Relaxed structures from a DFT study of these cases, among others:
- a bilayer of H-MoSTe (S-Mo-Te from the bottom) on WSe2 in AbA BaB stacking; sites lettered from the bottom, anions in capitals, strained to a common lattice
- a bilayer of H-MoSTe (S-Mo-Te from the bottom) on WSe2 in AbA CbC stacking; sites lettered from the bottom, anions in capitals, strained to a common lattice
- a bilayer of H-MoSTe (S-Mo-Te from the bottom) on WSe2 midway between AbA BaB and AbA CbC stacking; sites lettered from the bottom, anions in capitals, strained to a common lattice
- a bilayer of H-MoSTe (S-Mo-Te from the bottom) on WSe2 in AbA AcA stacking; sites lettered from the bottom, anions in capitals, strained to a common lattice
- a bilayer of H-MoSTe (S-Mo-Te from the bottom) on WSe2 sliding from AbA BaB to AbA CbC stacking; sites lettered from the bottom, anions in capitals, strained to a common lattice
- a bilayer of H-MoSTe (S-Mo-Te from the bottom) on WSe2 with its upper layer shifted 1/6 of the cell's long diagonal from AbA AcA stacking; sites lettered from the bottom, anions in capitals, strained to a common lattice
- a bilayer of H-MoSTe (S-Mo-Te from the bottom) on WSe2 with its upper layer shifted 5/12 of the cell's long diagonal from AbA AcA stacking; sites lettered from the bottom, anions in capitals, strained to a common lattice
- a bilayer of H-MoSTe (S-Mo-Te from the bottom) on WSe2 with its upper layer shifted 7/12 of the cell's long diagonal from AbA AcA stacking; sites lettered from the bottom, anions in capitals, strained to a common lattice

They can include metastable forms, forms that only their symmetry keeps from distorting, and reference structures, such as a clean host or a free molecule. Many lattices were held, and may come from another functional.

A free-standing sheet (2 Se and 1 W atoms), relaxed in r2SCAN+rVV10:
3
Lattice="2.8795 -1.6625 0 2.8795 1.6625 0 0 0 18" pbc="T T F"
Se 0 0 7.341
W 1.92 0 9
Se 0 0 10.659

A free-standing sheet (1 Mo, 1 S, 2 Se, 1 Te and 1 W atoms), relaxed in r2SCAN+rVV10:
6
Lattice="2.8795 -1.6625 0 2.8795 1.6625 0 0 0 24" pbc="T T F"
Se 0 0 6.783
W 1.92 0 8.442
Se 0 0 10.102
S 0 0 13.835
Mo 3.839 0 15.315
Te 0 0 17.216

A free-standing sheet (1 Mo, 1 S, 2 Se, 1 Te and 1 W atoms), relaxed in r2SCAN+rVV10 with the layers' lateral shift held:
6
Lattice="2.8795 -1.6625 0 2.8795 1.6625 0 0 0 24" pbc="T T F"
Se 0.003 0 6.905
W 1.92 0 8.564
Se 5.756 0 10.225
S 0.963 0 13.713
Mo 4.799 0 15.193
Te 0.956 0 17.094

A free-standing sheet (1 Mo, 1 S, 2 Se, 1 Te and 1 W atoms), relaxed in r2SCAN+rVV10:
6
Lattice="2.8795 -1.6625 0 2.8795 1.6625 0 0 0 24" pbc="T T F"
Se 0 0 7.066
W 1.92 0 8.726
Se 0 0 10.386
S 1.92 0 13.551
Mo 0 0 15.032
Te 1.92 0 16.933

A free-standing sheet (1 Mo, 1 S, 2 Se, 1 Te and 1 W atoms), relaxed in r2SCAN+rVV10 with the layers' lateral shift held:
6
Lattice="2.8795 -1.6625 0 2.8795 1.6625 0 0 0 24" pbc="T T F"
Se 5.758 0 7.043
W 1.92 0 8.702
Se 0.001 0 10.362
S 2.398 0 13.575
Mo 0.48 0 15.056
Te 2.401 0 16.957

A free-standing sheet (1 Mo, 1 S, 2 Se, 1 Te and 1 W atoms), relaxed in r2SCAN+rVV10 with the layers' lateral shift held:
6
Lattice="2.8795 -1.6625 0 2.8795 1.6625 0 0 0 24" pbc="T T F"
Se 0 0 7.022
W 1.92 0 8.681
Se 0 0 10.341
S 2.879 0 13.597
Mo 0.959 0 15.077
Te 2.88 0 16.978

A free-standing sheet (1 Mo, 1 S, 2 Se, 1 Te and 1 W atoms), relaxed in r2SCAN+rVV10 with the layers' lateral shift held:
6
Lattice="2.8795 -1.6625 0 2.8795 1.6625 0 0 0 24" pbc="T T F"
Se 0.001 0 7.04
W 1.92 0 8.699
Se 5.758 0 10.358
S 3.36 0 13.579
Mo 1.439 0 15.058
Te 3.359 0 16.96

A free-standing sheet (1 Mo, 1 S, 2 Se, 1 Te and 1 W atoms), relaxed in r2SCAN+rVV10:
6
Lattice="2.8795 -1.6625 0 2.8795 1.6625 0 0 0 24" pbc="T T F"
Se 0 0 7.066
W 1.92 0 8.725
Se 0 0 10.384
S 3.839 0 13.553
Mo 1.92 0 15.032
Te 3.839 0 16.934

A free-standing sheet (1 Mo, 1 S, 2 Se, 1 Te and 1 W atoms), relaxed in r2SCAN+rVV10 with the layers' lateral shift held:
6
Lattice="2.8795 -1.6625 0 2.8795 1.6625 0 0 0 24" pbc="T T F"
Se 5.757 0 6.898
W 1.919 0 8.558
Se 0.003 0 10.218
S 4.796 0 13.72
Mo 2.88 0 15.2
Te 4.802 0 17.101

A free-standing sheet (2 Se and 1 W atoms), relaxed in rev-vdW-DF2:
3
Lattice="2.8748 -1.6597 0 2.8748 1.6597 0 0 0 18" pbc="T T F"
Se 0 0 7.321
W 1.917 0 9
Se 0 0 10.679

A free-standing sheet (1 Mo, 1 S, 2 Se, 1 Te and 1 W atoms), relaxed in rev-vdW-DF2:
6
Lattice="2.8748 -1.6597 0 2.8748 1.6597 0 0 0 24" pbc="T T F"
Se 0 0 6.792
W 1.917 0 8.47
Se 0 0 10.151
S 0 0 13.8
Mo 3.833 0 15.29
Te 0 0 17.208

A free-standing sheet (1 Mo, 1 S, 2 Se, 1 Te and 1 W atoms), relaxed in rev-vdW-DF2 with the layers' lateral shift held:
6
Lattice="2.8748 -1.6597 0 2.8748 1.6597 0 0 0 24" pbc="T T F"
Se 0.003 0 6.911
W 1.916 0 8.59
Se 5.747 0 10.27
S 0.961 0 13.68
Mo 4.792 0 15.17
Te 0.955 0 17.088

A free-standing sheet (1 Mo, 1 S, 2 Se, 1 Te and 1 W atoms), relaxed in rev-vdW-DF2:
6
Lattice="2.8748 -1.6597 0 2.8748 1.6597 0 0 0 24" pbc="T T F"
Se 0 0 7.075
W 1.917 0 8.753
Se 0 0 10.434
S 1.917 0 13.515
Mo 0 0 15.008
Te 1.917 0 16.925

A free-standing sheet (1 Mo, 1 S, 2 Se, 1 Te and 1 W atoms), relaxed in rev-vdW-DF2 with the layers' lateral shift held:
6
Lattice="2.8748 -1.6597 0 2.8748 1.6597 0 0 0 24" pbc="T T F"
Se 5.748 0 7.049
W 1.917 0 8.728
Se 0.001 0 10.409
S 2.394 0 13.541
Mo 0.479 0 15.033
Te 2.398 0 16.95

A free-standing sheet (1 Mo, 1 S, 2 Se, 1 Te and 1 W atoms), relaxed in rev-vdW-DF2 with the layers' lateral shift held:
6
Lattice="2.8748 -1.6597 0 2.8748 1.6597 0 0 0 24" pbc="T T F"
Se -0.001 0 7.028
W 1.917 0 8.707
Se 0 0 10.387
S 2.874 0 13.563
Mo 0.958 0 15.054
Te 2.876 0 16.972

A free-standing sheet (1 Mo, 1 S, 2 Se, 1 Te and 1 W atoms), relaxed in rev-vdW-DF2 with the layers' lateral shift held:
6
Lattice="2.8748 -1.6597 0 2.8748 1.6597 0 0 0 24" pbc="T T F"
Se 0.001 0 7.05
W 1.917 0 8.729
Se 5.748 0 10.408
S 3.355 0 13.542
Mo 1.437 0 15.032
Te 3.353 0 16.95

A free-standing sheet (1 Mo, 1 S, 2 Se, 1 Te and 1 W atoms), relaxed in rev-vdW-DF2:
6
Lattice="2.8748 -1.6597 0 2.8748 1.6597 0 0 0 24" pbc="T T F"
Se 0 0 7.083
W 1.917 0 8.762
Se 0 0 10.441
S 3.833 0 13.508
Mo 1.917 0 14.998
Te 3.833 0 16.917

A free-standing sheet (1 Mo, 1 S, 2 Se, 1 Te and 1 W atoms), relaxed in rev-vdW-DF2 with the layers' lateral shift held:
6
Lattice="2.8748 -1.6597 0 2.8748 1.6597 0 0 0 24" pbc="T T F"
Se 5.747 0 6.905
W 1.916 0 8.584
Se 0.002 0 10.264
S 4.789 0 13.686
Mo 2.875 0 15.176
Te 4.794 0 17.094

A free-standing sheet (2 Se and 1 W atoms), relaxed in optB86b-vdW:
3
Lattice="2.8724 -1.6584 0 2.8724 1.6584 0 0 0 18" pbc="T T F"
Se 0 0 7.321
W 1.915 0 9
Se 0 0 10.679

A free-standing sheet (1 Mo, 1 S, 2 Se, 1 Te and 1 W atoms), relaxed in optB86b-vdW:
6
Lattice="2.8724 -1.6584 0 2.8724 1.6584 0 0 0 24" pbc="T T F"
Se 0 0 6.787
W 1.915 0 8.467
Se 0 0 10.148
S 0 0 13.803
Mo 3.83 0 15.294
Te 0 0 17.212

A free-standing sheet (1 Mo, 1 S, 2 Se, 1 Te and 1 W atoms), relaxed in optB86b-vdW with the layers' lateral shift held:
6
Lattice="2.8724 -1.6584 0 2.8724 1.6584 0 0 0 24" pbc="T T F"
Se 0.003 0 6.904
W 1.915 0 8.584
Se 5.742 0 10.265
S 0.96 0 13.686
Mo 4.788 0 15.177
Te 0.954 0 17.096

A free-standing sheet (1 Mo, 1 S, 2 Se, 1 Te and 1 W atoms), relaxed in optB86b-vdW:
6
Lattice="2.8724 -1.6584 0 2.8724 1.6584 0 0 0 24" pbc="T T F"
Se 0 0 7.066
W 1.915 0 8.745
Se 0 0 10.427
S 1.915 0 13.523
Mo 0 0 15.016
Te 1.915 0 16.934

A free-standing sheet (1 Mo, 1 S, 2 Se, 1 Te and 1 W atoms), relaxed in optB86b-vdW with the layers' lateral shift held:
6
Lattice="2.8724 -1.6584 0 2.8724 1.6584 0 0 0 24" pbc="T T F"
Se 5.743 0 7.041
W 1.915 0 8.721
Se 0.001 0 10.402
S 2.392 0 13.548
Mo 0.478 0 15.04
Te 2.396 0 16.958

A free-standing sheet (1 Mo, 1 S, 2 Se, 1 Te and 1 W atoms), relaxed in optB86b-vdW with the layers' lateral shift held:
6
Lattice="2.8724 -1.6584 0 2.8724 1.6584 0 0 0 24" pbc="T T F"
Se -0.001 0 7.019
W 1.915 0 8.699
Se 0 0 10.379
S 2.872 0 13.571
Mo 0.957 0 15.062
Te 2.873 0 16.981

A free-standing sheet (1 Mo, 1 S, 2 Se, 1 Te and 1 W atoms), relaxed in optB86b-vdW with the layers' lateral shift held:
6
Lattice="2.8724 -1.6584 0 2.8724 1.6584 0 0 0 24" pbc="T T F"
Se 0.001 0 7.04
W 1.915 0 8.72
Se 5.744 0 10.4
S 3.352 0 13.55
Mo 1.436 0 15.041
Te 3.35 0 16.96

A free-standing sheet (1 Mo, 1 S, 2 Se, 1 Te and 1 W atoms), relaxed in optB86b-vdW:
6
Lattice="2.8724 -1.6584 0 2.8724 1.6584 0 0 0 24" pbc="T T F"
Se 0 0 7.07
W 1.915 0 8.751
Se 0 0 10.43
S 3.83 0 13.52
Mo 1.915 0 15.01
Te 3.83 0 16.93

A free-standing sheet (1 Mo, 1 S, 2 Se, 1 Te and 1 W atoms), relaxed in optB86b-vdW with the layers' lateral shift held:
6
Lattice="2.8724 -1.6584 0 2.8724 1.6584 0 0 0 24" pbc="T T F"
Se 5.742 0 6.899
W 1.915 0 8.578
Se 0.002 0 10.259
S 4.785 0 13.692
Mo 2.872 0 15.182
Te 4.79 0 17.101

A free-standing sheet (2 Se and 1 W atoms), relaxed in LDA:
3
Lattice="2.8332 -1.6357 0 2.8332 1.6357 0 0 0 18" pbc="T T F"
Se 0 0 7.337
W 1.889 0 9
Se 0 0 10.663

A free-standing sheet (1 Mo, 1 S and 1 Te atoms), relaxed in LDA:
3
Lattice="2.8332 -1.6357 0 2.8332 1.6357 0 0 0 18" pbc="T T F"
S 0 0 7.312
Mo 1.889 0 8.785
Te 0 0 10.689

A free-standing sheet (1 Mo, 1 S, 2 Se, 1 Te and 1 W atoms), relaxed in LDA:
6
Lattice="2.8332 -1.6357 0 2.8332 1.6357 0 0 0 24" pbc="T T F"
Se 0 0 6.827
W 1.889 0 8.49
Se 0 0 10.155
S 0 0 13.795
Mo 3.778 0 15.269
Te 0 0 17.173

A free-standing sheet (1 Mo, 1 S, 2 Se, 1 Te and 1 W atoms), relaxed in LDA with the layers' lateral shift held:
6
Lattice="2.8332 -1.6357 0 2.8332 1.6357 0 0 0 24" pbc="T T F"
Se 0.002 0 6.966
W 1.889 0 8.629
Se 5.664 0 10.294
S 0.947 0 13.656
Mo 4.722 0 15.13
Te 0.942 0 17.034

A free-standing sheet (1 Mo, 1 S, 2 Se, 1 Te and 1 W atoms), relaxed in LDA:
6
Lattice="2.8332 -1.6357 0 2.8332 1.6357 0 0 0 24" pbc="T T F"
Se 0 0 7.159
W 1.889 0 8.822
Se 0 0 10.489
S 1.889 0 13.46
Mo 0 0 14.938
Te 1.889 0 16.84

A free-standing sheet (1 Mo, 1 S, 2 Se, 1 Te and 1 W atoms), relaxed in LDA with the layers' lateral shift held:
6
Lattice="2.8332 -1.6357 0 2.8332 1.6357 0 0 0 24" pbc="T T F"
Se 5.665 0 7.13
W 1.889 0 8.793
Se 0.001 0 10.459
S 2.359 0 13.49
Mo 0.472 0 14.967
Te 2.363 0 16.87

A free-standing sheet (1 Mo, 1 S, 2 Se, 1 Te and 1 W atoms), relaxed in LDA with the layers' lateral shift held:
6
Lattice="2.8332 -1.6357 0 2.8332 1.6357 0 0 0 24" pbc="T T F"
Se 5.665 0 7.102
W 1.889 0 8.766
Se 0 0 10.431
S 2.832 0 13.519
Mo 0.944 0 14.994
Te 2.835 0 16.898

A free-standing sheet (1 Mo, 1 S, 2 Se, 1 Te and 1 W atoms), relaxed in LDA with the layers' lateral shift held:
6
Lattice="2.8332 -1.6357 0 2.8332 1.6357 0 0 0 24" pbc="T T F"
Se 0 0 7.124
W 1.889 0 8.788
Se 5.666 0 10.452
S 3.306 0 13.497
Mo 1.416 0 14.972
Te 3.305 0 16.876

A free-standing sheet (1 Mo, 1 S, 2 Se, 1 Te and 1 W atoms), relaxed in LDA:
6
Lattice="2.8332 -1.6357 0 2.8332 1.6357 0 0 0 24" pbc="T T F"
Se 0 0 7.169
W 1.889 0 8.833
Se 0 0 10.496
S 3.778 0 13.452
Mo 1.889 0 14.927
Te 3.778 0 16.831

A free-standing sheet (1 Mo, 1 S, 2 Se, 1 Te and 1 W atoms), relaxed in LDA with the layers' lateral shift held:
6
Lattice="2.8332 -1.6357 0 2.8332 1.6357 0 0 0 24" pbc="T T F"
Se 5.665 0 6.954
W 1.889 0 8.617
Se 0.001 0 10.282
S 4.72 0 13.668
Mo 2.833 0 15.142
Te 4.724 0 17.046

A free-standing sheet (1 Mo, 1 S, 2 Se, 1 Te and 1 W atoms), relaxed in r2SCAN+rVV10 with the layers' lateral shift held:
6
Lattice="2.8795 -1.6625 0 2.8795 1.6625 0 0 0 24" pbc="T T F"
Se 2.879 1.66 6.97
W 1.92 0 8.629
Se 2.88 -1.659 10.289
S 2.879 0.412 13.649
Mo 0.96 0.416 15.128
Te 2.88 0.419 17.03
